Relaxed structures from a DFT study of V on Ge's site at the intrinsic stacking fault on (111) in Ge (Fd-3m)

They can include metastable forms, forms that only their symmetry keeps from distorting, and reference structures, such as a clean host or a free molecule. Many lattices were held, and may come from another functional. Learned potentials proposed many of the starting structures, and made any amorphous part.

A periodic cell with the fault and a point defect at one site (191 Ge and 1 V atoms, charge +1, net moment 2.9 μB), relaxed in r2SCAN:
192
Lattice="12.0491 -6.9566 0 0 13.9131 0 0 0 26.2725" pbc="T T T"
Ge 6.02 -3.477 2.433
Ge 10.04 -3.479 2.437
Ge -0.001 -0.001 2.439
Ge 4.016 0 2.437
Ge 8.032 -0.001 2.44
Ge 2.008 3.477 2.437
Ge 6.028 3.48 2.433
Ge 10.041 3.477 2.437
Ge -0.001 6.951 2.433
Ge 4.016 6.955 2.44
Ge 8.032 6.956 2.437
Ge 2.007 10.434 2.437
Ge 8.027 -4.635 3.251
Ge 2.009 -1.161 3.259
Ge 6.023 -1.16 3.26
Ge 10.041 -1.161 3.26
Ge 0 2.319 3.26
Ge 4.022 2.321 3.25
Ge 8.033 2.319 3.26
Ge 2.008 5.795 3.26
Ge 6.025 5.797 3.26
Ge 10.04 5.796 3.259
Ge 0 9.269 3.251
Ge 4.015 9.275 3.26
Ge 6.021 -1.16 5.718
Ge 10.041 -1.163 5.718
Ge -0.001 2.316 5.715
Ge 4.021 2.321 5.704
Ge 8.034 2.32 5.718
Ge 2.007 5.793 5.718
Ge 6.026 5.797 5.718
Ge 10.042 5.797 5.715
Ge -0.001 9.268 5.705
Ge 4.014 9.276 5.718
Ge 8.026 9.278 5.705
Ge 2.005 12.753 5.715
Ge 8.029 -2.32 6.537
Ge 12.048 -2.324 6.544
Ge 2.018 1.164 6.525
Ge 6.024 1.161 6.537
Ge 10.041 1.156 6.537
Ge 4.018 4.636 6.537
Ge 8.035 4.638 6.544
Ge 12.048 4.624 6.527
Ge 2.006 8.113 6.537
Ge 6.022 8.117 6.537
Ge 10.029 8.121 6.527
Ge 4.012 11.595 6.544
Ge 10.058 -5.807 8.974
Ge 4.011 -2.315 9
Ge 8.036 -2.322 8.992
Ge 1.993 1.15 8.973
Ge 6.022 1.158 8.992
Ge 10.043 1.163 8.992
Ge 0.001 4.631 9
Ge 4.014 4.635 8.992
Ge 8.038 4.64 9
Ge 2.008 8.119 8.992
Ge 6.029 8.115 8.992
Ge 0 11.613 8.974
Ge 10.036 -3.49 9.822
Ge 0.002 0.001 9.839
Ge 4.009 0.008 9.822
Ge 8.032 -0.001 9.815
Ge 2.012 3.467 9.822
Ge 6.026 3.478 9.819
Ge 10.051 3.479 9.822
Ge -0.001 6.953 9.819
Ge 4.016 6.956 9.815
Ge 8.039 6.964 9.822
Ge 1.996 10.436 9.822
Ge 6.021 10.435 9.819
Ge 10.02 -3.475 12.295
Ge 4.028 0.016 12.295
Ge 8.03 -0.003 12.284
Ge 12.047 -0.005 12.29
Ge 2.029 3.48 12.296
Ge 6.028 3.48 12.291
Ge 10.047 3.457 12.295
Ge 4.013 6.955 12.284
Ge 8.018 6.972 12.295
V 12.044 6.953 12.331
Ge 2.002 10.414 12.295
Ge 6.02 10.434 12.29
Ge 10.012 -5.778 13.133
Ge 4.014 -2.313 13.115
Ge 8.025 -2.305 13.122
Ge 10.037 1.144 13.122
Ge 2.034 1.174 13.131
Ge 6.043 1.164 13.121
Ge 0.005 4.632 13.115
Ge 8.043 4.643 13.114
Ge 4.03 4.651 13.121
Ge 2.017 8.102 13.122
Ge 6.01 8.119 13.121
Ge 0.003 11.559 13.133
Ge 10.02 -5.783 15.589
Ge 4.017 -2.317 15.588
Ge 8.035 -2.316 15.592
Ge 2.034 1.174 15.587
Ge 6.028 1.16 15.591
Ge 10.042 1.16 15.591
Ge 0.003 4.636 15.588
Ge 4.019 4.64 15.591
Ge 8.037 4.639 15.588
Ge 2.012 8.116 15.592
Ge 6.026 8.116 15.591
Ge 0.002 11.568 15.589
Ge 6.023 -3.478 16.42
Ge 10.042 -3.474 16.431
Ge 0.002 0.001 16.396
Ge 4.021 -0.002 16.43
Ge 8.034 0.001 16.423
Ge 2.009 3.482 16.43
Ge 6.027 3.479 16.42
Ge 10.038 3.476 16.43
Ge 0.001 6.954 16.42
Ge 4.018 6.956 16.423
Ge 8.03 6.954 16.43
Ge 2.013 10.433 16.431
Ge 6.028 -3.479 18.875
Ge 10.044 -3.473 18.88
Ge 0.002 0 18.855
Ge 4.022 -0.003 18.88
Ge 8.034 0 18.877
Ge 2.009 3.483 18.88
Ge 6.025 3.478 18.875
Ge 10.038 3.478 18.88
Ge 0.002 6.959 18.875
Ge 4.018 6.957 18.877
Ge 8.031 6.953 18.88
Ge 2.015 10.434 18.88
Ge 8.036 -4.638 19.698
Ge 2.006 -1.157 19.695
Ge 6.028 -1.161 19.702
Ge 10.043 -1.155 19.702
Ge 0.002 2.315 19.695
Ge 4.017 2.318 19.697
Ge 8.031 2.318 19.702
Ge 2.009 5.801 19.702
Ge 6.024 5.795 19.702
Ge 10.047 5.8 19.696
Ge 0.002 9.277 19.698
Ge 4.021 9.274 19.702
Ge 8.034 -4.638 22.155
Ge 2.008 -1.159 22.152
Ge 6.027 -1.161 22.157
Ge 10.042 -1.158 22.157
Ge 0.001 2.318 22.152
Ge 4.017 2.318 22.154
Ge 8.032 2.318 22.157
Ge 2.009 5.799 22.157
Ge 6.024 5.796 22.157
Ge 10.043 5.798 22.152
Ge 0.001 9.276 22.155
Ge 4.019 9.274 22.157
Ge 10.043 -5.797 22.976
Ge 4.017 -2.319 22.974
Ge 8.035 -2.319 22.978
Ge 2.009 1.159 22.976
Ge 6.025 1.159 22.977
Ge 10.042 1.161 22.978
Ge 0.001 4.637 22.974
Ge 4.016 4.637 22.977
Ge 8.035 4.638 22.974
Ge 2.009 8.117 22.978
Ge 6.027 8.115 22.978
Ge 0.001 11.595 22.976
Ge 10.041 -5.798 25.433
Ge 4.015 -2.319 25.43
Ge 8.033 -2.32 25.433
Ge 2.008 1.159 25.433
Ge 6.024 1.159 25.433
Ge 10.041 1.159 25.434
Ge 0 4.635 25.43
Ge 4.016 4.637 25.433
Ge 8.034 4.638 25.43
Ge 2.008 8.115 25.434
Ge 6.024 8.115 25.434
Ge 0 11.594 25.433
Ge 6.028 3.479 26.25
Ge 6.022 -3.477 26.25
Ge 10.041 -3.478 26.253
Ge 0 0 26.254
Ge 4.017 -0.001 26.253
Ge 8.033 0 26.255
Ge 2.008 3.478 26.253
Ge 10.041 3.478 26.253
Ge 0 6.953 26.25
Ge 4.017 6.956 26.255
Ge 8.033 6.956 26.253
Ge 2.009 10.434 26.253

A periodic cell with the fault and a point defect at one site (191 Ge and 1 V atoms, charge +1, net moment 3 μB), relaxed in r2SCAN:
192
Lattice="12.0491 -6.9566 0 0 13.9131 0 0 0 26.2725" pbc="T T T"
Ge 6.016 -3.473 2.43
Ge 10.041 -3.48 2.437
Ge 0 0.001 2.441
Ge 4.014 0.001 2.437
Ge 8.032 0 2.44
Ge 2.008 3.477 2.437
Ge 6.032 3.483 2.43
Ge 10.042 3.48 2.437
Ge 0 6.948 2.43
Ge 4.016 6.957 2.44
Ge 8.034 6.957 2.437
Ge 2.006 10.437 2.437
Ge 8.023 -4.632 3.246
Ge 4.025 2.324 3.247
Ge -0.001 9.265 3.246
Ge 2.008 -1.159 3.267
Ge 6.022 -1.157 3.26
Ge 10.04 -1.162 3.26
Ge 0 2.319 3.267
Ge 8.035 2.32 3.261
Ge 2.009 5.795 3.261
Ge 6.026 5.799 3.261
Ge 10.041 5.798 3.266
Ge 4.014 9.277 3.26
Ge 8.022 -4.632 5.696
Ge 2.001 -1.154 5.722
Ge 6.02 -1.159 5.718
Ge 10.042 -1.163 5.718
Ge 0.001 2.31 5.722
Ge 4.026 2.324 5.697
Ge 8.035 2.322 5.718
Ge 2.007 5.793 5.718
Ge 6.028 5.798 5.718
Ge 10.048 5.801 5.722
Ge -0.001 9.263 5.696
Ge 4.013 9.279 5.718
Ge 10.019 -5.784 6.536
Ge 4.011 -2.316 6.545
Ge 8.03 -2.319 6.537
Ge 2.03 1.172 6.541
Ge 6.026 1.162 6.538
Ge 10.042 1.157 6.537
Ge 0 4.631 6.545
Ge 4.019 4.638 6.538
Ge 8.038 4.641 6.545
Ge 2.006 8.114 6.537
Ge 6.023 8.118 6.538
Ge 0 11.569 6.536
Ge 10.025 -5.786 8.981
Ge 4.013 -2.314 9.001
Ge 8.025 -2.308 8.993
Ge 10.038 1.145 8.993
Ge 2.019 1.165 8.988
Ge 6.039 1.163 8.993
Ge 0.003 4.631 9.001
Ge 4.027 4.647 8.994
Ge 8.042 4.642 9.001
Ge 2.014 8.103 8.993
Ge 6.011 8.12 8.993
Ge 0.003 11.574 8.982
Ge 6.021 -3.477 9.819
Ge 10.023 -3.478 9.81
Ge 4.026 0.017 9.81
Ge 8.032 -0.002 9.819
Ge 2.028 3.477 9.81
Ge 6.03 3.48 9.818
Ge 10.052 3.461 9.808
Ge 0 6.952 9.819
Ge 4.015 6.956 9.819
Ge 8.024 6.974 9.808
V 12.044 6.953 9.804
Ge 2.001 10.418 9.81
Ge 6.022 -3.478 12.29
Ge 10.038 -3.491 12.284
Ge 0.005 0.001 12.285
Ge 4.009 0.008 12.284
Ge 8.034 -0.001 12.288
Ge 2.012 3.466 12.284
Ge 6.027 3.478 12.289
Ge 10.053 3.48 12.283
Ge 0 6.952 12.29
Ge 4.017 6.956 12.288
Ge 8.042 6.964 12.283
Ge 1.996 10.437 12.284
Ge 10.061 -5.804 13.146
Ge 4.016 -2.313 13.116
Ge 8.042 -2.319 13.121
Ge 2.003 1.155 13.148
Ge 6.027 1.159 13.121
Ge 10.047 1.166 13.121
Ge 0.006 4.632 13.116
Ge 4.018 4.638 13.121
Ge 8.044 4.643 13.114
Ge 2.014 8.122 13.121
Ge 6.034 8.116 13.121
Ge 0.006 11.613 13.146
Ge 10.033 -5.792 15.608
Ge 4.016 -2.317 15.589
Ge 8.035 -2.318 15.592
Ge 2.021 1.166 15.61
Ge 6.027 1.159 15.592
Ge 10.043 1.159 15.592
Ge 0.002 4.634 15.589
Ge 4.019 4.638 15.592
Ge 8.037 4.639 15.588
Ge 2.011 8.115 15.592
Ge 6.026 8.116 15.592
Ge 0.002 11.583 15.608
Ge 10.039 -3.476 16.43
Ge 4.02 -0.003 16.431
Ge 8.032 -0.002 16.422
Ge 2.009 3.481 16.431
Ge 6.026 3.478 16.42
Ge 10.037 3.474 16.43
Ge -0.001 6.952 16.42
Ge 4.016 6.955 16.422
Ge 8.028 6.953 16.43
Ge 2.011 10.43 16.43
Ge 6.022 10.434 16.42
Ge 0 13.912 16.419
Ge 6.025 -3.479 18.875
Ge 10.042 -3.475 18.881
Ge 0.001 0 18.871
Ge 4.02 -0.003 18.882
Ge 8.034 0 18.876
Ge 2.008 3.482 18.882
Ge 6.025 3.478 18.874
Ge 10.038 3.477 18.881
Ge 0.001 6.956 18.875
Ge 4.017 6.956 18.876
Ge 8.031 6.953 18.881
Ge 2.012 10.433 18.881
Ge 8.032 -4.639 19.698
Ge 2.007 -1.159 19.698
Ge 6.027 -1.162 19.702
Ge 10.041 -1.158 19.701
Ge 0 2.316 19.698
Ge 4.016 2.318 19.698
Ge 8.03 2.317 19.701
Ge 2.008 5.799 19.702
Ge 6.022 5.795 19.701
Ge 10.042 5.797 19.698
Ge 0 9.275 19.698
Ge 4.018 9.273 19.701
Ge 8.032 -4.638 22.155
Ge 2.006 -1.159 22.154
Ge 6.025 -1.161 22.157
Ge 10.04 -1.158 22.157
Ge -0.001 2.317 22.154
Ge 4.016 2.318 22.155
Ge 8.03 2.318 22.157
Ge 2.007 5.798 22.157
Ge 6.022 5.796 22.157
Ge 10.041 5.797 22.154
Ge -0.001 9.275 22.155
Ge 4.017 9.274 22.157
Ge 10.04 -5.798 22.977
Ge 4.015 -2.319 22.974
Ge 8.033 -2.32 22.978
Ge 2.007 1.159 22.977
Ge 6.023 1.158 22.978
Ge 10.04 1.16 22.978
Ge -0.001 4.636 22.974
Ge 4.014 4.637 22.978
Ge 8.033 4.638 22.974
Ge 2.008 8.117 22.978
Ge 6.024 8.115 22.978
Ge -0.001 11.594 22.977
Ge 10.04 -5.797 25.433
Ge 4.013 -2.317 25.428
Ge 8.032 -2.319 25.434
Ge 2.007 1.16 25.433
Ge 6.024 1.16 25.434
Ge 10.04 1.159 25.433
Ge -0.001 4.635 25.428
Ge 4.016 4.638 25.434
Ge 8.035 4.639 25.429
Ge 2.007 8.116 25.434
Ge 6.024 8.116 25.433
Ge -0.001 11.595 25.433
Ge 6.02 -3.476 26.248
Ge 6.028 3.481 26.249
Ge -0.001 6.952 26.248
Ge 10.041 -3.478 26.254
Ge -0.001 0 26.257
Ge 4.015 0 26.254
Ge 8.032 0 26.255
Ge 2.007 3.478 26.254
Ge 10.04 3.479 26.254
Ge 4.016 6.957 26.255
Ge 8.032 6.957 26.254
Ge 2.008 10.435 26.254

A periodic cell with the fault and a point defect at one site (191 Ge and 1 V atoms, charge +1, net moment 3 μB), relaxed in r2SCAN:
192
Lattice="12.0491 -6.9566 0 0 13.9131 0 0 0 26.2725" pbc="T T T"
Ge 6.022 -3.478 2.44
Ge 10.034 -3.475 2.428
Ge 0 0 2.44
Ge 4.014 0 2.44
Ge 8.03 0 2.44
Ge 2.007 3.476 2.44
Ge 6.029 3.481 2.429
Ge 10.041 3.478 2.441
Ge -0.001 6.955 2.44
Ge 4.015 6.954 2.44
Ge 8.033 6.957 2.441
Ge 2.007 10.428 2.428
Ge 12.037 -4.632 3.25
Ge 8.031 -4.636 3.259
Ge 6.022 -1.159 3.264
Ge 10.038 -1.16 3.259
Ge 4.026 2.325 3.25
Ge 8.033 2.32 3.26
Ge 2.007 5.795 3.264
Ge 6.026 5.796 3.26
Ge 10.041 5.797 3.264
Ge 0.001 9.274 3.259
Ge 4.014 9.274 3.259
Ge 2.007 12.741 3.25
Ge 6.018 -1.158 5.722
Ge 10.042 -1.163 5.717
Ge 2.005 -1.146 5.701
Ge 0.01 2.31 5.701
Ge 3.997 2.308 5.702
Ge 8.026 2.316 5.718
Ge 12.048 2.322 5.718
Ge 2.006 5.792 5.722
Ge 6.019 5.793 5.718
Ge 10.042 5.798 5.722
Ge 4.013 9.279 5.718
Ge 8.034 9.273 5.718
Ge 10.045 -5.792 6.539
Ge 8.03 -2.319 6.536
Ge 12.046 -2.328 6.539
Ge 6.015 1.164 6.539
Ge 10.039 1.158 6.533
Ge 4.016 4.628 6.539
Ge 8.032 4.638 6.537
Ge 2.006 8.114 6.536
Ge 6.022 8.115 6.533
Ge 0.006 11.596 6.539
Ge 4.007 11.597 6.539
Ge 2.003 1.157 6.551
Ge 4.035 -2.321 8.997
Ge 8.036 -2.321 8.992
Ge 6.037 1.144 8.997
V 2.008 1.16 9.025
Ge 10.041 1.159 8.987
Ge 8.027 4.635 8.992
Ge 12.027 4.633 8.997
Ge 0.007 4.656 8.997
Ge 4.009 4.657 8.997
Ge 2.008 8.121 8.992
Ge 6.024 8.117 8.987
Ge 10.025 8.1 8.997
Ge 10.046 -3.483 9.809
Ge 4.04 -0.013 9.823
Ge 8.047 -0.003 9.816
Ge 12.042 0.014 9.816
Ge 2.008 3.507 9.824
Ge 6.016 3.474 9.81
Ge 10.029 3.465 9.815
Ge 12.024 6.942 9.817
Ge 4.02 6.972 9.816
Ge 8.015 6.953 9.815
Ge 2.006 10.442 9.809
Ge 6.032 10.422 9.816
Ge 10.04 -3.479 12.282
Ge 4.036 -0.013 12.28
Ge 8.031 0 12.286
Ge 12.046 0 12.286
Ge 2.007 3.502 12.28
Ge 6.022 3.477 12.283
Ge 10.039 3.477 12.285
Ge 12.025 6.943 12.274
Ge 4.016 6.956 12.286
Ge 8.03 6.956 12.285
Ge 2.007 10.435 12.282
Ge 6.023 10.433 12.286
Ge 10.042 -5.793 13.129
Ge 4.019 -2.32 13.131
Ge 8.037 -2.317 13.122
Ge 2.01 1.161 13.096
Ge 6.03 1.164 13.131
Ge 10.044 1.162 13.124
Ge 0 4.641 13.131
Ge 4.023 4.641 13.131
Ge 8.035 4.639 13.122
Ge 2.012 8.119 13.122
Ge 6.028 8.118 13.124
Ge 0.004 11.593 13.129
Ge 10.041 -5.793 15.597
Ge 8.035 -2.317 15.592
Ge 12.048 -2.317 15.598
Ge 2.011 1.161 15.57
Ge 6.03 1.164 15.598
Ge 10.043 1.161 15.593
Ge 4.023 4.64 15.598
Ge 8.036 4.639 15.593
Ge 2.011 8.117 15.592
Ge 6.027 8.117 15.593
Ge 0.003 11.592 15.597
Ge 4.018 11.592 15.598
Ge 6.026 -3.479 16.425
Ge 10.039 -3.477 16.429
Ge 0.004 0.002 16.417
Ge 4.013 0.002 16.418
Ge 8.035 -0.001 16.425
Ge 2.009 3.475 16.418
Ge 6.027 3.48 16.43
Ge 10.04 3.478 16.425
Ge 0 6.958 16.425
Ge 4.017 6.958 16.425
Ge 8.032 6.956 16.425
Ge 2.008 10.433 16.429
Ge 6.028 -3.478 18.878
Ge 10.043 -3.477 18.881
Ge 0.003 0.002 18.872
Ge 4.018 0.002 18.872
Ge 8.036 0 18.878
Ge 2.011 3.478 18.872
Ge 6.028 3.48 18.881
Ge 10.042 3.479 18.878
Ge 0.002 6.959 18.878
Ge 4.019 6.959 18.878
Ge 8.035 6.957 18.878
Ge 2.011 10.435 18.881
Ge 8.035 -4.638 19.701
Ge 2.01 -1.157 19.698
Ge 6.025 -1.158 19.696
Ge 10.044 -1.158 19.701
Ge 0.003 2.319 19.698
Ge 4.017 2.319 19.699
Ge 8.035 2.319 19.701
Ge 2.01 5.796 19.696
Ge 6.026 5.799 19.701
Ge 10.045 5.799 19.697
Ge 0.001 9.277 19.701
Ge 4.019 9.277 19.701
Ge 8.034 -4.637 22.157
Ge 2.01 -1.158 22.155
Ge 6.025 -1.158 22.153
Ge 10.042 -1.158 22.157
Ge 0.002 2.319 22.155
Ge 4.018 2.319 22.156
Ge 8.035 2.319 22.157
Ge 2.01 5.796 22.153
Ge 6.027 5.798 22.157
Ge 10.044 5.799 22.153
Ge 0.001 9.276 22.157
Ge 4.019 9.275 22.157
Ge 10.043 -5.796 22.977
Ge 4.018 -2.318 22.976
Ge 8.032 -2.317 22.974
Ge 2.01 1.16 22.979
Ge 6.026 1.16 22.977
Ge 10.043 1.16 22.98
Ge 0.002 4.638 22.976
Ge 4.018 4.638 22.977
Ge 8.037 4.64 22.975
Ge 2.01 8.114 22.974
Ge 6.026 8.116 22.98
Ge 0.002 11.595 22.977
Ge 10.041 -5.797 25.433
Ge 4.017 -2.319 25.433
Ge 8.03 -2.317 25.429
Ge 2.009 1.16 25.436
Ge 6.025 1.16 25.433
Ge 10.041 1.16 25.436
Ge 0 4.638 25.433
Ge 4.017 4.638 25.433
Ge 8.037 4.64 25.43
Ge 2.009 8.112 25.429
Ge 6.025 8.116 25.436
Ge 0.001 11.594 25.433
Ge 10.037 -3.476 26.246
Ge 6.03 3.481 26.247
Ge 2.009 10.43 26.246
Ge 6.024 -3.478 26.255
Ge 0 0 26.256
Ge 4.018 0 26.256
Ge 8.032 0.001 26.255
Ge 2.009 3.479 26.256
Ge 10.043 3.479 26.256
Ge 0.001 6.956 26.255
Ge 4.017 6.956 26.255
Ge 8.034 6.957 26.256

A periodic cell with the fault and a point defect at one site (191 Ge and 1 V atoms, charge +1, net moment 3 μB), relaxed in r2SCAN:
192
Lattice="12.0491 -6.9566 0 0 13.9131 0 0 0 26.2725" pbc="T T T"
Ge 6.029 -3.481 2.438
Ge 10.051 -3.463 2.447
V 0 0.001 2.443
Ge 4.025 -0.015 2.446
Ge 8.033 0 2.436
Ge 1.999 3.494 2.446
Ge 6.019 3.476 2.438
Ge 10.022 3.478 2.445
Ge 8.022 6.94 2.445
Ge 0 6.962 2.438
Ge 4.016 6.957 2.436
Ge 2.026 10.436 2.447
Ge 8.039 -4.642 3.25
Ge 4.009 2.315 3.25
Ge -0.001 9.284 3.249
Ge 2.021 -1.166 3.263
Ge 6.037 -1.163 3.255
Ge 10.036 -1.146 3.256
Ge 0.001 2.334 3.264
Ge 8.023 2.309 3.255
Ge 2.011 5.81 3.255
Ge 6.011 5.794 3.255
Ge 10.028 5.79 3.259
Ge 4.025 9.265 3.256
Ge 8.038 -4.64 5.708
Ge 2.028 -1.17 5.711
Ge 6.026 -1.161 5.713
Ge 10.042 -1.156 5.713
Ge 0 2.342 5.711
Ge 4.011 2.316 5.708
Ge 8.03 2.319 5.713
Ge 2.007 5.8 5.713
Ge 6.023 5.795 5.713
Ge 10.021 5.786 5.708
Ge 0 9.282 5.708
Ge 4.019 9.276 5.714
Ge 10.048 -5.802 6.529
Ge 8.035 -2.322 6.534
Ge 2.001 1.156 6.53
Ge 6.02 1.159 6.534
Ge 10.042 1.163 6.534
Ge 4.013 4.635 6.534
Ge 12.048 4.647 6.529
Ge 2.006 8.12 6.534
Ge 6.028 8.115 6.534
Ge 4.025 -2.324 6.553
Ge -0.001 4.648 6.553
Ge 8.023 4.633 6.552
Ge 10.043 -5.795 8.983
Ge 4.027 -2.322 9
Ge 8.037 -2.317 8.989
Ge 2.01 1.162 8.983
Ge 6.025 1.16 8.988
Ge 10.042 1.164 8.989
Ge 0.002 4.65 9
Ge 4.016 4.64 8.988
Ge 8.027 4.635 9
Ge 2.011 8.12 8.989
Ge 6.028 8.116 8.989
Ge 0.002 11.597 8.983
Ge 6.032 -3.482 9.826
Ge 10.042 -3.479 9.819
Ge 0 0.001 9.816
Ge 4.015 0 9.819
Ge 8.033 0.001 9.818
Ge 2.007 3.478 9.819
Ge 6.017 3.475 9.826
Ge 10.041 3.481 9.82
Ge 0 6.966 9.826
Ge 4.016 6.958 9.818
Ge 8.034 6.957 9.82
Ge 2.008 10.438 9.819
Ge 12.048 -6.956 12.287
Ge 6.026 -3.48 12.294
Ge 10.039 -3.478 12.289
Ge 4.015 0.001 12.289
Ge 8.031 0 12.289
Ge 12.048 0.004 12.294
Ge 2.007 3.478 12.289
Ge 6.02 3.477 12.293
Ge 10.04 3.479 12.289
Ge 4.015 6.957 12.289
Ge 8.032 6.957 12.289
Ge 2.006 10.435 12.289
Ge 10.045 -5.794 13.125
Ge 4.02 -2.316 13.122
Ge 8.038 -2.315 13.127
Ge 2.011 1.163 13.125
Ge 6.028 1.161 13.127
Ge 10.043 1.164 13.127
Ge 0.004 4.642 13.123
Ge 4.018 4.642 13.127
Ge 8.036 4.641 13.123
Ge 2.013 8.121 13.126
Ge 6.029 8.118 13.127
Ge 0.004 11.599 13.125
Ge 10.043 -5.795 15.595
Ge 4.017 -2.315 15.592
Ge 8.035 -2.315 15.596
Ge 2.01 1.162 15.595
Ge 6.027 1.162 15.596
Ge 10.042 1.162 15.596
Ge 0.002 4.639 15.592
Ge 4.018 4.641 15.596
Ge 8.036 4.641 15.592
Ge 2.011 8.118 15.596
Ge 6.026 8.118 15.596
Ge 0.002 11.597 15.595
Ge 6.022 -3.476 16.42
Ge 10.041 -3.477 16.423
Ge -0.001 0.001 16.425
Ge 4.016 0.001 16.423
Ge 8.032 0.001 16.426
Ge 2.007 3.48 16.423
Ge 6.026 3.481 16.421
Ge 10.04 3.48 16.423
Ge -0.001 6.955 16.42
Ge 4.016 6.958 16.426
Ge 8.032 6.958 16.423
Ge 2.008 10.436 16.423
Ge 6.021 -3.474 18.872
Ge 10.042 -3.476 18.876
Ge 0.001 0.002 18.879
Ge 4.017 0.002 18.876
Ge 8.034 0.002 18.88
Ge 2.009 3.48 18.876
Ge 6.03 3.483 18.873
Ge 10.042 3.48 18.877
Ge 0.001 6.954 18.872
Ge 4.018 6.958 18.88
Ge 8.034 6.959 18.877
Ge 2.009 10.436 18.876
Ge 8.028 -4.633 19.69
Ge 2.009 -1.159 19.7
Ge 6.024 -1.157 19.7
Ge 10.041 -1.159 19.7
Ge 0 2.321 19.7
Ge 4.021 2.323 19.69
Ge 8.034 2.321 19.701
Ge 2.008 5.798 19.7
Ge 6.026 5.799 19.701
Ge 10.041 5.798 19.701
Ge 0 9.271 19.69
Ge 4.016 9.277 19.7
Ge 8.025 -4.633 22.143
Ge 4.023 2.323 22.144
Ge 0 9.268 22.143
Ge 2.006 -1.158 22.156
Ge 6.022 -1.158 22.157
Ge 10.04 -1.16 22.157
Ge -0.001 2.318 22.156
Ge 8.034 2.32 22.158
Ge 2.008 5.796 22.157
Ge 6.026 5.799 22.158
Ge 10.041 5.798 22.157
Ge 4.015 9.277 22.157
Ge 10.028 -5.79 22.965
Ge 4.014 -2.317 22.981
Ge 8.03 -2.319 22.978
Ge 2.02 1.167 22.964
Ge 6.024 1.162 22.978
Ge 10.042 1.158 22.977
Ge -0.001 4.636 22.981
Ge 4.017 4.638 22.978
Ge 8.033 4.639 22.981
Ge 2.006 8.115 22.978
Ge 6.023 8.118 22.977
Ge -0.001 11.58 22.965
Ge 4.011 -2.317 25.438
Ge 8.035 -2.322 25.436
Ge 12.048 -2.324 25.438
Ge 1.994 1.152 25.413
Ge 6.018 1.157 25.436
Ge 10.04 1.164 25.435
Ge 4.011 4.634 25.436
Ge 8.035 4.64 25.438
Ge 12.047 4.648 25.414
Ge 2.006 8.12 25.436
Ge 6.027 8.114 25.435
Ge 10.049 8.11 25.414
Ge 12.046 6.955 26.247
Ge 6.022 -3.478 26.253
Ge 10.039 -3.487 26.258
Ge 4.007 0.005 26.257
Ge 8.031 0 26.251
Ge 2.007 3.469 26.257
Ge 6.024 3.479 26.253
Ge 10.047 3.481 26.257
Ge -0.001 6.955 26.253
Ge 4.015 6.956 26.251
Ge 8.038 6.961 26.257
Ge 2 10.438 26.258
